Relaxed structures from a DFT study of Bi on Si's site at the Frank partial of interstitial type in Si (Fd-3m)

They can include metastable forms and reference structures, such as a clean host or a free molecule. Learned potentials proposed many of the starting structures, and made any amorphous part.

The defect in the dipole's cell (BiSi623, charge +1), relaxed in r2SCAN:
624
Lattice="20.0514 -20.3168 -0.0005 20.2121 20.3168 -0.0013 0 0 15.3992" pbc="T T T"
Si 25.36 -12.391 0.02
Si 18.651 -9.761 0.019
Si 14.1 -9.164 0.003
Si 20.898 -9.005 0.039
Si 14.125 -6.77 0.042
Si 25.555 6.785 0.041
Si 18.796 9.021 0.039
Si 25.568 9.177 0.002
Si 21.044 9.77 0.017
Si 14.337 12.401 0.02
Si 25.378 -10.048 0.059
Si 27.662 -9.515 0.103
Si 27.657 -7.133 0.119
Si 20.924 -6.654 0.079
Si 29.921 -6.551 0.131
Si 23.203 -5.966 0.1
Si 16.358 -5.89 0.067
Si 23.245 -3.59 0.14
Si 16.376 -3.509 0.118
Si 11.791 -2.805 0.12
Si 18.656 -2.732 0.129
Si 21.033 2.752 0.128
Si 27.891 2.824 0.119
Si 23.31 3.532 0.117
Si 16.449 3.608 0.14
Si 23.322 5.912 0.066
Si 16.493 5.983 0.1
Si 9.78 6.564 0.132
Si 18.772 6.671 0.078
Si 12.043 7.147 0.119
Si 12.044 9.528 0.103
Si 14.326 10.058 0.058
Si 29.937 -4.154 0.176
Si 25.531 -2.881 0.167
Si 18.708 -0.36 0.192
Si 20.983 0.381 0.192
Si 14.162 2.904 0.167
Si 9.76 4.167 0.177
Si 25.518 -0.46 0.279
Si 14.169 0.486 0.28
Si 11.911 -0.289 0.425
Si 27.778 0.308 0.424
Si 8.303 -1.339 1.472
Si 31.389 1.349 1.47
Si 6.015 -1.137 1.597
Si 33.677 1.145 1.595
Si 19.748 -19.156 1.745
Si 35.847 -1.947 1.736
Si 33.738 -1.116 1.652
Si 5.957 1.125 1.655
Si 3.848 1.954 1.737
Si 37.815 1.974 1.73
Si 22.091 18.345 1.73
Si 19.943 19.151 1.746
Si 17.561 -16.002 1.833
Si 6.384 -4.77 1.84
Si 8.5 -3.635 1.84
Si 31.185 3.645 1.837
Si 33.303 4.777 1.837
Si 22.131 16.004 1.834
Si 24.123 -16.063 1.867
Si 19.756 -15.21 1.852
Si 26.447 -13.252 1.942
Si 13.072 -13.214 1.864
Si 19.756 -12.878 1.893
Si 15.253 -12.235 1.882
Si 21.989 -12.145 1.919
Si 15.26 -9.878 1.92
Si 10.785 -9.575 1.883
Si 17.487 -9.012 1.92
Si 10.845 -7.195 1.885
Si 33.332 -4.731 1.895
Si 35.627 -4.247 1.867
Si 6.367 4.739 1.897
Si 28.831 7.208 1.885
Si 22.189 9.03 1.946
Si 28.87 9.587 1.886
Si 24.416 9.887 1.925
Si 17.705 12.154 1.919
Si 24.427 12.244 1.886
Si 19.939 12.882 1.896
Si 26.609 13.222 1.865
Si 13.254 13.261 1.944
Si 19.937 15.212 1.853
Si 28.751 -10.437 2.026
Si 22.016 -9.809 1.957
Si 24.292 -9.178 1.984
Si 31.003 -7.487 2.04
Si 24.312 -6.815 2.02
Si 17.514 -6.648 1.984
Si 26.592 -6.196 2.046
Si 12.964 -6.025 1.966
Si 19.777 -5.874 2.003
Si 12.959 -3.587 2.033
Si 19.811 -3.511 2.048
Si 15.216 -2.719 2.042
Si 24.464 2.75 2.049
Si 19.88 3.532 2.049
Si 26.724 3.607 2.033
Si 19.912 5.895 2.007
Si 26.711 6.044 1.969
Si 13.108 6.213 2.048
Si 22.174 6.669 1.987
Si 15.388 6.83 2.022
Si 8.698 7.5 2.041
Si 15.411 9.192 1.986
Si 17.685 9.819 1.961
Si 10.963 10.45 2.029
Si 26.625 -3.788 2.082
Si 28.903 -3.145 2.135
Si 22.1 -2.783 2.067
Si 22.123 -0.407 2.124
Si 17.567 0.427 2.124
Si 17.593 2.803 2.067
Si 10.793 3.16 2.136
Si 13.07 3.807 2.084
Si 15.299 -0.327 2.174
Si 24.39 0.354 2.176
Si 28.814 -0.707 2.423
Si 10.876 0.723 2.425
Si 8.828 -0.069 3.335
Si 30.864 0.078 3.332
Si 5.04 -1.93 3.544
Si 34.654 1.934 3.541
Si 32.537 -1.587 3.571
Si 2.886 -1.165 3.646
Si 36.808 1.165 3.642
Si 7.156 1.596 3.575
Si 20.765 -18.361 3.673
Si 36.846 -1.147 3.66
Si 2.853 1.147 3.661
Si 18.932 18.351 3.677
Si 20.842 -16.023 3.759
Si 23.053 -15.267 3.795
Si 16.463 -15.238 3.763
Si 23.085 -12.952 3.836
Si 16.422 -12.917 3.799
Si 18.633 -12.108 3.818
Si 11.923 -10.238 3.806
Si 18.656 -9.766 3.812
Si 14.071 -9.16 3.827
Si 9.699 -6.541 3.801
Si 5.182 -4.219 3.756
Si 9.724 -4.15 3.787
Si 32.25 -3.872 3.817
Si 7.448 3.881 3.819
Si 29.961 4.161 3.784
Si 34.506 4.224 3.752
Si 29.978 6.551 3.8
Si 32.111 7.714 3.79
Si 27.732 10.247 3.815
Si 21.049 12.11 3.825
Si 27.779 12.611 3.794
Si 23.261 12.918 3.807
Si 16.616 12.959 3.84
Si 23.226 15.239 3.765
Si 16.645 15.272 3.796
Si 18.861 16.009 3.773
Si 25.365 -12.392 3.869
Si 25.399 -10.049 3.893
Si 27.677 -9.515 3.946
Si 20.902 -8.997 3.882
Si 14.119 -6.765 3.887
Si 20.928 -6.648 3.921
Si 23.208 -5.963 3.947
Si 16.347 -5.865 3.894
Si 23.323 5.912 3.916
Si 16.493 5.983 3.95
Si 18.771 6.67 3.928
Si 25.557 6.786 3.891
Si 18.796 9.021 3.889
Si 25.573 9.178 3.852
Si 21.043 9.77 3.868
Si 14.324 10.059 3.908
Si 14.337 12.402 3.87
Si 27.66 -7.132 3.967
Si 29.923 -6.55 3.98
Si 29.938 -4.153 4.025
Si 23.246 -3.587 3.988
Si 16.372 -3.492 3.958
Si 25.533 -2.88 4.016
Si 11.793 -2.807 3.969
Si 18.657 -2.731 3.975
Si 18.709 -0.359 4.041
Si 20.984 0.382 4.041
Si 21.033 2.753 3.977
Si 27.891 2.825 3.968
Si 14.163 2.9 4.018
Si 23.311 3.533 3.967
Si 16.45 3.607 3.99
Si 9.759 4.168 4.027
Si 9.779 6.564 3.981
Si 12.042 7.148 3.969
Si 12.04 9.529 3.952
Si 25.519 -0.459 4.128
Si 14.171 0.479 4.129
Si 11.912 -0.291 4.275
Si 27.779 0.308 4.274
Si 8.303 -1.339 5.322
Si 31.388 1.348 5.319
Si 6.015 -1.137 5.447
Si 33.674 1.141 5.441
Si 33.736 -1.12 5.5
Si 5.957 1.124 5.505
Si 19.75 -19.153 5.597
Si 17.367 -8.933 5.586
Si 35.847 -1.948 5.586
Si 3.847 1.952 5.587
Si 37.814 1.97 5.578
Si 22.091 18.346 5.58
Si 19.944 19.153 5.597
Si 24.123 -16.065 5.717
Si 17.559 -16.006 5.681
Si 19.766 -15.243 5.687
Si 13.067 -13.216 5.714
Si 19.778 -12.918 5.706
Si 15.252 -12.242 5.724
Si 10.796 -9.575 5.739
Si 10.846 -7.196 5.736
Si 6.385 -4.77 5.69
Si 33.331 -4.73 5.746
Si 35.627 -4.247 5.717
Si 8.501 -3.635 5.689
Si 31.183 3.644 5.686
Si 6.366 4.739 5.747
Si 33.3 4.775 5.685
Si 28.834 7.209 5.735
Si 28.877 9.587 5.74
Si 24.428 12.244 5.736
Si 19.939 12.882 5.746
Si 26.61 13.221 5.715
Si 19.937 15.213 5.702
Si 22.131 16.005 5.684
Si 26.448 -13.252 5.793
Si 22.002 -12.152 5.772
Si 15.203 -9.883 5.75
Si 22.068 -9.814 5.768
Si 24.332 -9.175 5.819
Si 17.5 -6.599 5.815
Si 12.965 -6.026 5.817
Si 19.784 -5.874 5.846
Si 26.713 6.045 5.819
Si 22.174 6.669 5.837
Si 22.19 9.03 5.795
Si 15.409 9.193 5.835
Si 17.684 9.819 5.811
Si 24.418 9.887 5.774
Si 17.705 12.154 5.768
Si 13.254 13.261 5.794
Si 28.748 -10.437 5.879
Si 31.002 -7.487 5.89
Si 24.319 -6.809 5.867
Si 26.598 -6.192 5.895
Si 26.629 -3.784 5.931
Si 12.96 -3.589 5.884
Si 19.812 -3.508 5.898
Si 22.103 -2.78 5.916
Si 15.22 -2.729 5.899
Si 17.593 2.802 5.917
Si 24.465 2.751 5.898
Si 19.881 3.531 5.899
Si 26.725 3.608 5.883
Si 13.07 3.805 5.933
Si 19.912 5.894 5.857
Si 13.107 6.212 5.897
Si 15.387 6.83 5.871
Si 8.699 7.5 5.891
Si 10.96 10.45 5.881
Si 28.907 -3.143 5.985
Si 22.124 -0.404 5.973
Si 15.301 -0.334 6.027
Si 17.568 0.425 5.974
Si 24.391 0.356 6.026
Si 10.792 3.16 5.986
Si 28.815 -0.705 6.274
Si 10.877 0.722 6.274
Si 8.828 -0.069 7.184
Si 30.866 0.079 7.184
Si 5.04 -1.929 7.394
Si 32.538 -1.586 7.422
Si 7.156 1.596 7.425
Si 34.649 1.922 7.391
Si 20.763 -18.353 7.528
Si 2.884 -1.163 7.496
Si 36.846 -1.148 7.51
Si 2.85 1.15 7.512
Si 36.808 1.165 7.494
Si 18.932 18.351 7.527
Si 20.838 -16.011 7.623
Si 16.447 -15.267 7.615
Si 23.053 -15.271 7.646
Si 5.181 -4.218 7.605
Si 9.724 -4.15 7.637
Si 29.963 4.163 7.636
Si 34.491 4.207 7.603
Si 32.115 7.716 7.644
Si 27.779 12.611 7.644
Si 23.226 15.239 7.614
Si 16.645 15.272 7.646
Si 18.861 16.009 7.623
Si 16.38 -12.951 7.657
Si 23.092 -12.957 7.691
Si 18.641 -12.354 7.671
Si 25.369 -12.392 7.72
Si 11.941 -10.237 7.666
Bi 18.658 -9.744 7.72
Si 14.097 -9.154 7.703
Si 21.163 -8.919 7.741
Si 14.117 -6.764 7.742
Si 9.7 -6.541 7.652
Si 32.25 -3.872 7.668
Si 7.448 3.881 7.669
Si 29.981 6.553 7.651
Si 25.557 6.786 7.741
Si 18.796 9.021 7.738
Si 25.573 9.177 7.701
Si 21.043 9.77 7.717
Si 27.732 10.246 7.665
Si 21.049 12.11 7.675
Si 14.337 12.402 7.72
Si 23.261 12.918 7.657
Si 16.615 12.959 7.69
Si 25.388 -10.049 7.758
Si 27.67 -9.515 7.802
Si 27.659 -7.132 7.819
Si 20.953 -6.593 7.779
Si 29.922 -6.55 7.831
Si 16.35 -5.892 7.767
Si 23.235 -5.935 7.8
Si 23.26 -3.566 7.84
Si 16.377 -3.509 7.817
Si 11.793 -2.808 7.819
Si 18.657 -2.734 7.828
Si 21.033 2.752 7.827
Si 27.893 2.827 7.818
Si 23.311 3.532 7.817
Si 16.449 3.607 7.839
Si 23.323 5.912 7.766
Si 16.493 5.983 7.799
Si 9.779 6.564 7.831
Si 18.771 6.67 7.778
Si 12.042 7.147 7.819
Si 12.04 9.529 7.802
Si 14.323 10.059 7.758
Si 29.938 -4.153 7.875
Si 25.544 -2.868 7.867
Si 18.708 -0.361 7.892
Si 20.984 0.38 7.892
Si 14.163 2.9 7.867
Si 9.759 4.167 7.876
Si 25.524 -0.451 7.979
Si 14.171 0.479 7.979
Si 11.912 -0.291 8.125
Si 27.783 0.313 8.124
Si 8.303 -1.339 9.172
Si 31.389 1.349 9.171
Si 6.015 -1.138 9.296
Si 33.675 1.141 9.298
Si 19.75 -19.153 9.449
Si 35.847 -1.948 9.436
Si 33.737 -1.119 9.354
Si 5.957 1.124 9.355
Si 3.847 1.952 9.438
Si 37.814 1.97 9.431
Si 22.091 18.346 9.43
Si 19.944 19.153 9.447
Si 17.559 -16.005 9.538
Si 6.385 -4.77 9.539
Si 8.501 -3.635 9.539
Si 31.182 3.644 9.539
Si 33.3 4.775 9.541
Si 22.131 16.005 9.534
Si 24.123 -16.065 9.57
Si 19.766 -15.242 9.568
Si 26.448 -13.252 9.646
Si 13.067 -13.215 9.568
Si 19.776 -12.916 9.633
Si 15.252 -12.241 9.599
Si 22.001 -12.151 9.615
Si 15.204 -9.883 9.649
Si 10.796 -9.575 9.591
Si 10.846 -7.196 9.587
Si 33.332 -4.73 9.596
Si 35.627 -4.247 9.567
Si 6.366 4.739 9.597
Si 28.833 7.208 9.586
Si 22.19 9.03 9.645
Si 28.877 9.587 9.589
Si 24.417 9.887 9.623
Si 17.705 12.154 9.618
Si 24.428 12.244 9.585
Si 19.939 12.882 9.596
Si 26.61 13.221 9.564
Si 13.254 13.261 9.644
Si 19.937 15.213 9.552
Si 28.747 -10.437 9.732
Si 22.069 -9.815 9.705
Si 24.332 -9.175 9.702
Si 31.002 -7.487 9.741
Si 24.319 -6.809 9.726
Si 17.499 -6.595 9.713
Si 26.598 -6.192 9.748
Si 12.964 -6.026 9.673
Si 19.785 -5.873 9.719
Si 12.96 -3.589 9.735
Si 24.465 2.751 9.749
Si 19.881 3.531 9.748
Si 26.725 3.608 9.734
Si 19.912 5.894 9.706
Si 26.713 6.045 9.669
Si 13.107 6.212 9.747
Si 22.174 6.669 9.686
Si 15.387 6.83 9.721
Si 8.699 7.5 9.742
Si 15.409 9.193 9.685
Si 17.684 9.819 9.66
Si 10.96 10.45 9.731
Si 26.629 -3.784 9.783
Si 19.812 -3.508 9.75
Si 28.907 -3.143 9.836
Si 22.104 -2.78 9.769
Si 15.22 -2.729 9.75
Si 22.124 -0.404 9.825
Si 17.568 0.425 9.824
Si 17.593 2.802 9.767
Si 10.792 3.16 9.836
Si 13.07 3.805 9.782
Si 17.365 -8.933 9.86
Si 15.301 -0.334 9.876
Si 24.391 0.356 9.877
Si 28.816 -0.705 10.124
Si 10.877 0.722 10.124
Si 8.828 -0.069 11.034
Si 30.866 0.079 11.035
Si 5.04 -1.93 11.243
Si 34.654 1.935 11.242
Si 32.537 -1.587 11.274
Si 2.885 -1.165 11.346
Si 36.808 1.165 11.346
Si 7.156 1.596 11.275
Si 20.765 -18.361 11.383
Si 36.846 -1.147 11.361
Si 2.853 1.147 11.363
Si 18.932 18.35 11.377
Si 20.842 -16.024 11.487
Si 23.053 -15.268 11.497
Si 16.463 -15.238 11.468
Si 23.084 -12.953 11.544
Si 16.422 -12.917 11.516
Si 18.632 -12.108 11.531
Si 11.923 -10.238 11.527
Si 9.699 -6.541 11.503
Si 5.182 -4.219 11.455
Si 9.724 -4.15 11.487
Si 32.25 -3.872 11.518
Si 7.448 3.881 11.519
Si 29.96 4.161 11.487
Si 34.506 4.224 11.455
Si 29.978 6.552 11.502
Si 32.111 7.715 11.498
Si 27.732 10.247 11.515
Si 21.049 12.11 11.524
Si 27.779 12.611 11.494
Si 23.261 12.918 11.506
Si 16.616 12.958 11.54
Si 23.226 15.239 11.464
Si 16.645 15.272 11.496
Si 18.861 16.009 11.473
Si 25.364 -12.392 11.571
Si 25.399 -10.049 11.623
Si 18.656 -9.766 11.624
Si 14.071 -9.16 11.578
Si 20.902 -8.996 11.597
Si 14.118 -6.765 11.597
Si 20.928 -6.648 11.638
Si 16.346 -5.864 11.641
Si 23.323 5.912 11.615
Si 16.493 5.982 11.649
Si 18.771 6.67 11.628
Si 25.557 6.786 11.59
Si 18.796 9.021 11.587
Si 25.573 9.178 11.551
Si 21.043 9.77 11.566
Si 14.324 10.059 11.608
Si 14.337 12.402 11.57
Si 27.677 -9.515 11.658
Si 27.66 -7.132 11.671
Si 29.922 -6.55 11.681
Si 23.208 -5.963 11.652
Si 29.938 -4.153 11.726
Si 23.246 -3.587 11.691
Si 16.371 -3.491 11.678
Si 25.533 -2.88 11.717
Si 11.793 -2.808 11.67
Si 18.657 -2.73 11.681
Si 18.709 -0.359 11.742
Si 20.984 0.382 11.742
Si 21.033 2.754 11.678
Si 27.891 2.825 11.669
Si 14.163 2.9 11.716
Si 23.311 3.533 11.667
Si 16.45 3.607 11.689
Si 9.759 4.168 11.726
Si 9.779 6.564 11.682
Si 12.042 7.148 11.669
Si 12.04 9.529 11.653
Si 25.519 -0.459 11.829
Si 14.171 0.479 11.829
Si 11.912 -0.291 11.974
Si 27.779 0.308 11.974
Si 8.303 -1.339 13.021
Si 31.39 1.35 13.021
Si 6.015 -1.137 13.146
Si 33.677 1.146 13.146
Si 33.738 -1.116 13.203
Si 5.957 1.125 13.205
Si 19.748 -19.156 13.302
Si 35.847 -1.948 13.286
Si 3.847 1.954 13.288
Si 37.815 1.974 13.28
Si 22.091 18.345 13.281
Si 19.943 19.151 13.299
Si 24.123 -16.063 13.42
Si 17.561 -16.002 13.386
Si 19.756 -15.21 13.404
Si 13.072 -13.214 13.417
Si 19.756 -12.878 13.448
Si 15.254 -12.235 13.441
Si 10.785 -9.575 13.448
Si 10.844 -7.195 13.439
Si 6.384 -4.77 13.389
Si 33.332 -4.73 13.446
Si 35.627 -4.247 13.417
Si 8.5 -3.635 13.388
Si 31.185 3.645 13.388
Si 6.367 4.739 13.448
Si 33.303 4.778 13.389
Si 28.831 7.208 13.436
Si 28.869 9.586 13.442
Si 24.427 12.244 13.435
Si 19.939 12.882 13.445
Si 26.609 13.222 13.414
Si 19.937 15.212 13.402
Si 22.131 16.004 13.384
Si 26.446 -13.252 13.496
Si 21.989 -12.145 13.468
Si 15.26 -9.878 13.479
Si 22.016 -9.81 13.514
Si 24.292 -9.178 13.537
Si 17.487 -9.012 13.523
Si 17.514 -6.648 13.542
Si 12.963 -6.025 13.525
Si 26.711 6.044 13.519
Si 22.174 6.669 13.536
Si 22.189 9.03 13.494
Si 15.411 9.192 13.534
Si 17.685 9.819 13.51
Si 24.416 9.887 13.472
Si 17.705 12.154 13.468
Si 13.254 13.261 13.494
Si 28.751 -10.437 13.585
Si 31.003 -7.487 13.591
Si 24.312 -6.815 13.573
Si 26.592 -6.196 13.597
Si 19.777 -5.874 13.562
Si 26.626 -3.788 13.633
Si 12.959 -3.587 13.586
Si 19.812 -3.511 13.6
Si 22.1 -2.783 13.618
Si 15.216 -2.719 13.607
Si 24.464 2.75 13.599
Si 17.593 2.803 13.617
Si 19.88 3.532 13.598
Si 26.724 3.607 13.584
Si 13.069 3.806 13.631
Si 19.912 5.895 13.556
Si 13.108 6.213 13.596
Si 15.388 6.83 13.571
Si 8.698 7.5 13.592
Si 10.962 10.45 13.583
Si 28.904 -3.145 13.685
Si 22.124 -0.407 13.674
Si 15.299 -0.327 13.73
Si 17.567 0.427 13.674
Si 24.39 0.354 13.726
Si 10.793 3.16 13.685
Si 28.814 -0.707 13.974
Si 10.876 0.723 13.973
Si 8.828 -0.069 14.884
Si 30.865 0.079 14.883
Si 5.039 -1.928 15.093
Si 32.537 -1.586 15.122
Si 7.157 1.596 15.124
Si 34.655 1.936 15.092
Si 20.762 -18.348 15.227
Si 2.884 -1.161 15.196
Si 36.846 -1.146 15.21
Si 2.849 1.152 15.212
Si 36.809 1.166 15.194
Si 18.931 18.348 15.227
Si 20.834 -16.005 15.323
Si 23.05 -15.264 15.346
Si 16.464 -15.233 15.315
Si 5.181 -4.218 15.305
Si 9.722 -4.148 15.337
Si 29.962 4.162 15.335
Si 34.508 4.225 15.303
Si 32.112 7.716 15.344
Si 27.776 12.611 15.344
Si 23.226 15.239 15.314
Si 16.644 15.271 15.345
Si 18.861 16.007 15.323
Si 23.081 -12.95 15.39
Si 16.427 -12.912 15.357
Si 18.639 -12.103 15.374
Si 11.941 -10.237 15.366
Si 9.696 -6.539 15.352
Si 32.249 -3.871 15.367
Si 7.449 3.881 15.369
Si 29.979 6.552 15.35
Si 27.723 10.246 15.365
Si 21.049 12.11 15.374
Si 23.261 12.918 15.356
Si 16.616 12.958 15.39
